Relaxed structures: ZnSbI

One point defect at a time was put into ZnSbI: I-on-Zn antisite; Zn interstitial. The perfect cell has 30 atoms. Its lattice was held, and the atoms relaxed.

ZnSbI (Cmcm), relaxed in r2SCAN+D4:
{"group": "Cmcm", "cell": {"a": 4.607, "b": 21.306, "c": 4.175}, "sites": [["I", "4c", 0, 0.1808, 0.25], ["Sb", "4c", 0, 0.4556, 0.25], ["Zn", "4c", 0, 0.1034, 0.75]]}

A neutral I-on-Zn antisite in ZnSbI (Cmcm), 30-atom cell, spin-polarized, relaxed in r2SCAN+D3(BJ):
30
Lattice="-4.5976 8.3387 0.0033 9.1952 4.1693 -0.0066 2.2912 -4.1693 -10.5789" pbc="T T T"
Sb 5.109 -1.039 -9.824
Sb 8.67 3.123 -9.827
Sb -0.007 3.127 -9.606
Sb 4.42 3.053 -9.646
Sb 4.761 7.37 -9.646
I 2.292 -1.042 -9.316
Zn 2.203 2.935 -8.166
Zn 6.586 3.109 -8.215
Zn 2.598 7.315 -8.212
Zn 6.981 7.489 -8.17
I 2.347 5.215 -6.724
I 6.839 5.208 -6.728
I 6.892 1.042 -6.631
I 2.194 1.195 -6.357
I -2.203 5.059 -6.354
I 4.57 3.08 -3.916
I 4.62 7.343 -3.916
I -0.003 3.127 -3.774
I 9.066 3.225 -3.815
I 0.124 7.198 -3.809
Zn 4.596 5.212 -2.387
Zn 0.096 9.332 -2.292
Zn 4.499 9.43 -2.295
Zn 0.048 1.129 -2.095
Zn -0.051 5.125 -2.095
Sb 2.444 0.976 -0.985
Sb 2.367 5.231 -1.041
Sb 6.827 5.192 -1.044
Sb -2.446 5.278 -0.981
Sb 2.298 9.381 -0.862

A neutral I-on-Zn antisite in ZnSbI (Cmcm), 30-atom cell, spin-polarized, relaxed in rVV10:
30
Lattice="-4.6812 8.5331 0.0034 9.3624 4.2666 -0.0067 2.3331 -4.2666 -10.4454" pbc="T T T"
Sb 5.204 -1.067 -9.659
Sb 8.826 3.201 -9.662
Sb 4.491 3.125 -9.499
Sb -0.007 3.2 -9.466
Sb 4.857 7.542 -9.5
I 2.334 -1.067 -9.178
Zn 2.232 2.971 -8.002
Zn 6.684 3.199 -8.038
Zn 2.667 7.468 -8.035
Zn 7.119 7.695 -8.005
I 2.371 5.312 -6.538
I 6.982 5.354 -6.541
I 7.017 1.067 -6.448
I 2.25 1.156 -6.204
I -2.258 5.243 -6.2
I 4.674 3.156 -3.972
I 4.683 7.51 -3.972
I 9.224 3.303 -3.86
I 0.133 7.363 -3.854
I -0.003 3.2 -3.815
Zn 4.679 5.333 -2.422
Zn 4.782 1.016 -2.332
Zn 4.577 9.65 -2.332
Zn 0.051 1.16 -2.104
Zn -0.054 5.24 -2.104
Sb 2.416 5.344 -1.052
Sb 6.945 5.322 -1.056
Sb 2.498 1.007 -1.002
Sb -2.499 5.393 -0.998
Sb 2.34 9.6 -0.879

A neutral I-on-Zn antisite in ZnSbI (Cmcm), 30-atom cell, spin-polarized, relaxed in r2SCAN+D4:
30
Lattice="-4.6069 8.3502 0.0033 9.2137 4.1751 -0.0066 2.2958 -4.1751 -10.6544" pbc="T T T"
Sb 5.114 -1.039 -9.9
Sb 8.693 3.126 -9.903
Sb -0.007 3.131 -9.68
Sb 4.43 3.058 -9.723
Sb 4.77 7.38 -9.723
I 2.297 -1.044 -9.374
Zn 6.6 3.109 -8.293
Zn 2.602 7.329 -8.29
Zn 2.208 2.948 -8.238
Zn 6.994 7.49 -8.241
I 2.354 5.232 -6.796
I 6.85 5.206 -6.8
I 6.906 1.044 -6.703
I 2.197 1.22 -6.415
I -2.206 5.042 -6.412
I 4.576 3.084 -3.921
I 4.632 7.354 -3.921
I -0.003 3.131 -3.782
I 9.089 3.228 -3.823
I 0.119 7.21 -3.816
Zn 4.605 5.219 -2.389
Zn 0.092 9.345 -2.294
Zn 4.511 9.443 -2.298
Zn 0.048 1.129 -2.103
Zn -0.051 5.134 -2.103
Sb 2.446 0.978 -0.985
Sb 2.369 5.239 -1.044
Sb 6.843 5.199 -1.047
Sb -2.447 5.285 -0.981
Sb 2.303 9.394 -0.867

A neutral Zn interstitial in ZnSbI (Cmcm), 30-atom cell, relaxed in r2SCAN+D3(BJ):
31
Lattice="-4.5976 8.3387 0.0033 9.1952 4.1693 -0.0066 2.2912 -4.1693 -10.5789" pbc="T T T"
Sb 9.181 3.013 -9.663
Sb 4.597 3.139 -9.662
Sb 4.591 7.246 -9.708
Sb 4.595 -1.055 -9.603
Sb -0.012 3.038 -9.6
Zn 2.261 -1.087 -8.397
Zn 2.325 3.071 -8.398
Zn 6.89 3.077 -8.4
Zn 6.862 7.217 -8.395
Zn 2.321 7.274 -8.391
I -2.268 5.14 -6.761
I 2.258 5.182 -6.764
I 2.297 0.992 -6.74
I 6.947 1.006 -6.709
I 6.834 5.147 -6.709
I -0.07 3.093 -3.884
I 4.133 3.066 -3.933
I 9.654 3.087 -3.937
I 0.063 7.229 -3.883
I 4.595 7.246 -3.925
Zn 6.894 3.077 -3.066
Zn 0.075 1.052 -2.216
Zn -0.002 5.16 -2.203
Zn 4.502 5.213 -2.227
Zn -0.078 9.27 -2.215
Zn 4.691 9.278 -2.227
Sb 6.889 5.066 -1.119
Sb 2.306 9.426 -1.117
Sb 2.298 0.993 -0.866
Sb -2.268 5.128 -0.907
Sb 2.267 5.193 -0.911

A neutral Zn interstitial in ZnSbI (Cmcm), 30-atom cell, relaxed in rVV10:
31
Lattice="-4.6812 8.5331 0.0034 9.3624 4.2666 -0.0067 2.3331 -4.2666 -10.4454" pbc="T T T"
Sb 9.353 3.048 -9.553
Sb 4.676 3.248 -9.551
Sb 4.674 7.415 -9.57
Sb 4.688 -1.068 -9.413
Sb -0.021 3.097 -9.409
Zn 7.015 3.148 -8.268
Zn 2.294 -1.149 -8.243
Zn 2.375 3.179 -8.244
Zn 6.974 7.363 -8.212
Zn 2.376 7.467 -8.208
I 2.34 1.015 -6.606
I -2.312 5.242 -6.566
I 2.303 5.32 -6.57
I 7.082 1.073 -6.502
I 6.95 5.224 -6.501
I 0.729 -1.096 -3.853
I 3.946 3.126 -3.854
I -0.179 3.153 -3.916
I 0.173 7.409 -3.916
I 4.678 7.415 -3.948
Zn 7.019 3.15 -3.455
Zn 4.579 0.958 -2.23
Zn 0.1 1.071 -2.227
Zn -0.002 5.281 -2.237
Zn 4.574 5.316 -2.243
Zn 4.787 9.514 -2.244
Sb 7.018 5.184 -1.15
Sb 2.343 9.646 -1.148
Sb -2.302 5.256 -0.907
Sb 2.301 5.306 -0.91
Sb 2.34 1.015 -0.825

A neutral Zn interstitial in ZnSbI (Cmcm), 30-atom cell, relaxed in r2SCAN+D4:
31
Lattice="-4.6069 8.3502 0.0033 9.2137 4.1751 -0.0066 2.2958 -4.1751 -10.6544" pbc="T T T"
Sb 4.6 7.256 -9.782
Sb 4.603 -1.059 -9.68
Sb -0.011 3.045 -9.676
Sb 9.2 3.022 -9.738
Sb 4.607 3.14 -9.736
Zn 2.265 -1.085 -8.468
Zn 2.33 3.072 -8.468
Zn 6.904 3.081 -8.473
Zn 6.877 7.231 -8.469
Zn 2.324 7.28 -8.466
I 2.302 0.993 -6.805
I 6.961 1.003 -6.785
I -2.276 5.15 -6.831
I 2.266 5.187 -6.834
I 6.848 5.159 -6.785
I 9.658 3.091 -3.952
I -0.065 3.098 -3.888
I 4.156 3.07 -3.947
I 0.06 7.238 -3.888
I 4.604 7.256 -3.931
Zn 6.908 3.082 -3.058
Zn 0.074 1.053 -2.22
Zn -0.002 5.168 -2.205
Zn 4.512 5.221 -2.23
Zn -0.076 9.282 -2.22
Zn 4.699 9.291 -2.231
Sb 6.902 5.073 -1.119
Sb 2.311 9.439 -1.116
Sb 2.303 0.992 -0.872
Sb -2.274 5.138 -0.909
Sb 2.272 5.199 -0.912
